Relaxed point defects in Ca3Sn2O7 (Amm2)

Each is one defect in a periodic cell, named by the atoms that it adds and removes. Nearby atoms may have rearranged, and its site needn't be the most stable one. Unless it was free, the lattice is the bulk crystal's, which may come from another functional.

One interstitial H atom (Ca18HO42Sn12, charge +1), loosely relaxed in r2SCAN:
73
Lattice="-3.2398 -8.697 -2.8036 9.7195 0 0 3.2398 0 11.2145" pbc="T T T"
O 0.042 -8.686 -1.991
O 6.426 -8.681 -1.992
O 3.24 -8.681 -1.927
O -1.625 -6.449 -1.495
O 1.609 -6.399 -1.516
O 4.859 -6.389 -1.513
O -0.011 -3.771 -0.749
O 3.23 -3.774 -0.741
O 6.482 -3.765 -0.741
Ca 1.614 -8.681 -0.323
Ca 4.859 -8.666 -0.317
Sn -0.019 -1.865 -0.036
Sn 3.25 -1.872 -0.03
Sn 6.476 -1.855 -0.009
Ca 8.091 -5.027 0.338
Ca 1.612 -5.059 0.359
Ca 4.852 -5.038 0.371
O 4.856 -2.278 1.292
O 8.1 -2.28 1.284
O 1.61 -2.232 1.298
O 8.088 -7.43 1.547
O 1.598 -7.203 1.493
O 4.859 -7.193 1.498
H -1.627 -8.478 1.707
O -0.038 -4.947 2.037
O 6.508 -4.949 2.038
O 3.221 -4.906 2.057
Ca 1.615 -0.018 2.26
Sn 3.226 -6.81 2.797
Sn 0.049 -6.786 2.87
Sn 6.414 -6.783 2.874
Ca 1.612 -3.617 3.149
Ca 4.85 -3.623 3.171
Ca 8.09 -3.618 3.165
O -0.004 -8.663 3.714
O 3.232 -8.675 3.689
O 6.463 -8.661 3.711
O 1.637 -6.368 4.126
O 4.817 -6.358 4.121
O 8.095 -6.372 4.079
O 4.85 -1.452 4.279
O 8.091 -1.45 4.279
O 1.607 -1.25 4.319
O 3.203 -3.702 4.83
O 6.47 -3.749 4.844
O 9.736 -3.714 4.827
Ca 1.626 -8.682 5.318
Ca 4.838 -8.686 5.318
Ca 8.087 -8.671 5.318
Sn 3.254 -1.834 5.618
Sn 6.469 -1.846 5.594
Sn 9.685 -1.839 5.617
Ca 1.618 -4.997 5.983
Ca 4.846 -4.997 5.99
Ca 8.091 -5.003 5.98
O 1.608 -2.259 6.873
O 4.855 -2.274 6.902
O 8.085 -2.28 6.898
O 1.614 -7.179 7.077
O 4.862 -7.179 7.066
O 8.089 -7.173 7.063
O 3.227 -4.887 7.666
O 6.473 -4.9 7.663
O 9.719 -4.887 7.658
Sn 3.244 -6.797 8.378
Sn 6.475 -6.807 8.398
Sn 9.703 -6.793 8.379
Ca 1.608 -3.602 8.768
Ca 4.858 -3.635 8.786
Ca 8.094 -3.641 8.789
O 4.857 -1.481 9.88
O 8.105 -1.483 9.874
O 11.326 -1.471 9.868

One interstitial H atom (Ca18HO42Sn12, charge -1), loosely relaxed in r2SCAN:
73
Lattice="-3.2398 -8.697 -2.8036 9.7195 0 0 3.2398 0 11.2145" pbc="T T T"
O 3.246 -8.686 -1.966
O -0.016 -8.686 -1.906
O 6.496 -8.685 -1.905
O -1.615 -6.376 -1.498
O 1.643 -6.397 -1.518
O 4.842 -6.39 -1.521
O 6.477 -3.754 -0.788
O 0.001 -3.736 -0.792
O 3.244 -3.733 -0.793
Ca 1.631 -8.686 -0.355
Ca 4.854 -8.671 -0.345
Sn 6.479 -1.855 -0.051
Sn -0.001 -1.837 -0.038
Sn 3.243 -1.837 -0.04
Ca 1.625 -5.005 0.318
Ca 4.857 -5.023 0.334
Ca 8.102 -5 0.353
O 1.621 -2.287 1.255
O 4.865 -2.271 1.265
O 8.096 -2.288 1.255
O 1.623 -7.197 1.413
O 4.868 -7.187 1.412
O 8.103 -7.181 1.413
O 0.024 -4.888 1.995
O 3.226 -4.888 1.992
O 6.477 -4.896 2.021
Ca 1.62 0 2.495
Sn 0.015 -6.806 2.725
Sn 3.234 -6.806 2.722
Sn 6.487 -6.797 2.777
Ca 4.856 -3.651 3.165
Ca 8.104 -3.656 3.162
Ca 1.628 -3.646 3.15
O -0.007 -8.669 3.647
O 3.255 -8.666 3.641
O 6.485 -8.688 3.555
O 1.625 -6.379 4.043
O 4.796 -6.325 3.97
O 8.174 -6.324 3.978
O 1.637 -1.492 4.236
O 8.09 -1.484 4.225
O 4.863 -1.468 4.25
O 6.478 -3.767 4.849
O 9.716 -3.774 4.834
O 3.255 -3.767 4.852
Ca 1.627 -8.659 5.26
Ca 4.923 -8.578 5.275
Ca 8.04 -8.563 5.277
H 6.488 -7.08 5.609
Sn 3.244 -1.857 5.584
Sn 6.485 -1.856 5.578
Sn 9.718 -1.867 5.556
Ca 4.894 -5.144 5.937
Ca 8.07 -5.133 5.942
Ca 1.623 -5.031 5.965
O 1.615 -2.274 6.86
O 8.105 -2.257 6.867
O 4.868 -2.234 6.892
O 1.623 -7.18 7.081
O 4.734 -7.226 7.144
O 8.23 -7.22 7.144
O 6.479 -4.92 7.644
O 9.725 -4.883 7.649
O 3.241 -4.883 7.652
Sn 6.482 -6.836 8.328
Sn 3.222 -6.789 8.424
Sn 9.745 -6.787 8.424
Ca 1.622 -3.594 8.746
Ca 4.864 -3.619 8.737
Ca 8.098 -3.619 8.734
O 8.105 -1.452 9.851
O 4.859 -1.443 9.86
O 11.337 -1.446 9.851
